Relaxed structures: P63/mmc V2AlC(0001) on P63/mmc Ru(10-10)

12 cells of V2AlC(0001) on 8 of Ru(10-10), with [1-210] along [1-21-6]; the film is strained by +4.8% and +2.0% in the plane and −2.1% along its normal. The learned potential PET-MAD placed the film on the substrate, for up to three pairs of terminations. DFT then relaxed up to 6 Å on each side of the interface, with the rest of the substrate held and the rest of the film rigid, and the same atoms of each slab alone.

The interface (24 Al, 24 C, 80 Ru and 48 V atoms), relaxed in r2SCAN+rVV10:
176
Lattice="2.6992 8.5338 0 -10.7966 0 0 0 0 35.84" pbc="T T F"
Ru -8.097 3.196 6.613
Ru -5.397 3.196 6.613
Ru -2.698 3.196 6.613
Ru 0.001 3.196 6.613
Ru -8.097 7.463 6.613
Ru -5.397 7.463 6.613
Ru -2.698 7.463 6.613
Ru 0.001 7.463 6.613
Ru -9.445 1.063 7.275
Ru -6.746 1.063 7.275
Ru -4.047 1.063 7.275
Ru -1.348 1.063 7.275
Ru -6.746 5.33 7.275
Ru -4.047 5.33 7.275
Ru -1.348 5.33 7.275
Ru 1.352 5.33 7.275
Ru -9.448 3.199 8.799
Ru -6.749 3.199 8.799
Ru -4.05 3.199 8.799
Ru -1.35 3.199 8.799
Ru -6.749 7.466 8.799
Ru -4.05 7.466 8.799
Ru -1.35 7.466 8.799
Ru 1.349 7.466 8.799
Ru -8.098 1.065 9.568
Ru -5.399 1.065 9.568
Ru -2.699 1.065 9.568
Ru 0 1.065 9.568
Ru -8.098 5.332 9.568
Ru -5.399 5.332 9.568
Ru -2.699 5.332 9.568
Ru 0 5.332 9.568
Ru -8.098 3.2 11.153
Ru -5.399 3.2 11.153
Ru -2.7 3.2 11.153
Ru -0.001 3.2 11.153
Ru -8.098 7.466 11.153
Ru -5.399 7.466 11.153
Ru -2.7 7.466 11.153
Ru -0.001 7.466 11.153
Ru -9.443 1.058 11.916
Ru -6.749 1.066 11.922
Ru -4.055 1.071 11.919
Ru -1.349 1.062 11.917
Ru -6.741 5.328 11.921
Ru -4.048 5.335 11.922
Ru -1.354 5.341 11.912
Ru 1.355 5.333 11.915
Ru -9.429 3.194 13.476
Ru -6.74 3.19 13.533
Ru -4.054 3.202 13.523
Ru -1.36 3.202 13.471
Ru -6.755 7.449 13.517
Ru -4.041 7.472 13.517
Ru -1.327 7.48 13.508
Ru 1.35 7.463 13.501
Ru -8.118 1.044 14.233
Ru -5.405 1.054 14.249
Ru -2.715 1.073 14.211
Ru -0.023 1.062 14.182
Ru -8.079 5.325 14.224
Ru 0.034 5.325 14.178
Ru -2.672 5.352 14.208
Ru -5.377 5.347 14.25
Ru 0.016 3.188 15.726
Ru -8.082 3.154 15.81
Ru -2.706 3.239 15.769
Ru 0.019 7.476 15.849
Ru -5.403 3.207 15.881
Ru -5.402 7.447 15.86
Ru -8.117 7.457 15.855
Ru -2.669 7.483 15.871
Ru -9.521 1.038 16.52
Ru -6.756 1.003 16.538
Ru -4.04 1.118 16.525
Ru -1.375 1.189 16.5
Ru 1.387 5.215 16.483
Ru -6.753 5.318 16.517
Ru -1.259 5.32 16.512
Ru -4.007 5.393 16.542
V 0.063 3.261 18.327
V -2.875 2.496 18.424
V -7.795 4.009 18.446
V -6.895 6.877 18.411
V -3.997 7.544 18.402
V -1.056 8.236 18.45
V -0.783 0.418 18.541
V -5.756 1.826 18.505
V -4.922 4.669 18.527
V 0.907 6.163 18.516
V -8.626 1.155 18.584
V -2.007 5.398 18.58
C -1.577 3.706 19.534
C 1.326 4.462 19.542
C -5.402 0.165 19.562
C -2.476 0.883 19.574
C 0.458 1.635 19.585
C -7.392 2.36 19.608
C -4.482 3.018 19.586
C -6.556 5.188 19.586
C -3.658 5.885 19.624
C -0.722 6.58 19.621
C 2.255 7.274 19.581
C -5.61 8.005 19.574
V -9.092 2.827 20.639
V -0.307 4.892 20.647
V -8.19 5.641 20.644
V -7.023 0.653 20.675
V -4.112 1.354 20.657
V -1.2 2.088 20.653
V -6.155 3.511 20.673
V -3.237 4.188 20.666
V -5.276 6.361 20.656
V -2.359 7.065 20.67
V 0.583 7.768 20.67
V -7.267 8.479 20.667
Al -0.843 0.401 22.787
Al -8.715 1.113 22.787
Al -5.791 1.824 22.787
Al -2.867 2.535 22.787
Al 0.057 3.246 22.787
Al -7.816 3.957 22.787
Al -4.892 4.668 22.787
Al -1.968 5.38 22.787
Al 0.957 6.091 22.787
Al -6.916 6.802 22.787
Al -3.992 7.513 22.787
Al -1.068 8.224 22.787
V -7.062 0.648 24.915
V -4.138 1.359 24.915
V -1.213 2.07 24.915
V -9.086 2.782 24.915
V -6.162 3.493 24.915
V -3.238 4.204 24.915
V -0.314 4.915 24.915
V -8.186 5.626 24.915
V -5.262 6.337 24.915
V -2.338 7.048 24.915
V 0.586 7.76 24.915
V -7.287 8.471 24.915
C -5.411 0.178 26.001
C -2.487 0.889 26.001
C 0.437 1.6 26.001
C -7.435 2.312 26.001
C -4.511 3.023 26.001
C -1.587 3.734 26.001
C 1.337 4.445 26.001
C -6.535 5.156 26.001
C -3.611 5.867 26.001
C -0.687 6.579 26.001
C 2.237 7.29 26.001
C -5.636 8.001 26.001
V -0.836 0.417 27.083
V -8.709 1.128 27.083
V -5.785 1.839 27.083
V -2.861 2.551 27.083
V 0.063 3.262 27.083
V -7.809 3.973 27.083
V -4.885 4.684 27.083
V -1.961 5.395 27.083
V 0.963 6.106 27.083
V -6.909 6.818 27.083
V -3.985 7.529 27.083
V -1.061 8.24 27.083
Al -7.051 0.665 29.255
Al -4.127 1.376 29.255
Al -1.202 2.087 29.255
Al -9.075 2.798 29.255
Al -6.151 3.509 29.255
Al -3.227 4.22 29.255
Al -0.303 4.931 29.255
Al -8.175 5.643 29.255
Al -5.251 6.354 29.255
Al -2.327 7.065 29.255
Al 0.597 7.776 29.255
Al -7.275 8.487 29.255

The strained slab of P63/mmc V2AlC(0001) alone (24 Al, 24 C and 48 V atoms), relaxed in r2SCAN+rVV10:
96
Lattice="2.6992 8.5338 0 -10.7966 0 0 0 0 24" pbc="T T F"
V -0.792 0.422 6.645
V -8.665 1.133 6.645
V -5.741 1.844 6.645
V -2.816 2.555 6.645
V 0.108 3.266 6.645
V -7.765 3.978 6.645
V -4.841 4.689 6.645
V -1.917 5.4 6.645
V 1.007 6.111 6.645
V -6.865 6.822 6.645
V -3.941 7.533 6.645
V -1.017 8.245 6.645
C -5.369 0.177 7.63
C -2.444 0.889 7.63
C 0.48 1.6 7.63
C -7.393 2.311 7.63
C -4.469 3.022 7.63
C -1.545 3.733 7.63
C 1.379 4.444 7.63
C -6.493 5.155 7.63
C -3.569 5.867 7.63
C -0.645 6.578 7.63
C 2.279 7.289 7.63
C -5.593 8 7.63
V -7.018 0.648 8.746
V -4.094 1.359 8.746
V -1.17 2.07 8.746
V -9.043 2.782 8.746
V -6.118 3.493 8.746
V -3.194 4.204 8.746
V -0.27 4.915 8.746
V -8.143 5.626 8.746
V -5.219 6.337 8.746
V -2.295 7.048 8.746
V 0.629 7.76 8.746
V -7.243 8.471 8.746
Al -0.801 0.398 10.879
Al -8.673 1.109 10.879
Al -5.749 1.82 10.879
Al -2.825 2.531 10.879
Al 0.099 3.243 10.879
Al -7.774 3.954 10.879
Al -4.849 4.665 10.879
Al -1.925 5.376 10.879
Al 0.999 6.087 10.879
Al -6.874 6.798 10.879
Al -3.95 7.509 10.879
Al -1.026 8.221 10.879
V -7.02 0.645 13.007
V -4.096 1.356 13.007
V -1.171 2.067 13.007
V -9.044 2.778 13.007
V -6.12 3.489 13.007
V -3.196 4.2 13.007
V -0.272 4.912 13.007
V -8.144 5.623 13.007
V -5.22 6.334 13.007
V -2.296 7.045 13.007
V 0.628 7.756 13.007
V -7.244 8.467 13.007
C -5.369 0.175 14.093
C -2.445 0.886 14.093
C 0.48 1.597 14.093
C -7.393 2.308 14.093
C -4.469 3.019 14.093
C -1.545 3.731 14.093
C 1.379 4.442 14.093
C -6.493 5.153 14.093
C -3.569 5.864 14.093
C -0.645 6.575 14.093
C 2.279 7.286 14.093
C -5.593 7.997 14.093
V -0.794 0.414 15.175
V -8.667 1.125 15.175
V -5.743 1.836 15.175
V -2.818 2.547 15.175
V 0.106 3.258 15.175
V -7.767 3.97 15.175
V -4.843 4.681 15.175
V -1.919 5.392 15.175
V 1.005 6.103 15.175
V -6.867 6.814 15.175
V -3.943 7.525 15.175
V -1.019 8.236 15.175
Al -7.008 0.661 17.347
Al -4.084 1.372 17.347
Al -1.16 2.083 17.347
Al -9.033 2.795 17.347
Al -6.109 3.506 17.347
Al -3.185 4.217 17.347
Al -0.261 4.928 17.347
Al -8.133 5.639 17.347
Al -5.209 6.35 17.347
Al -2.285 7.061 17.347
Al 0.639 7.773 17.347
Al -7.233 8.484 17.347
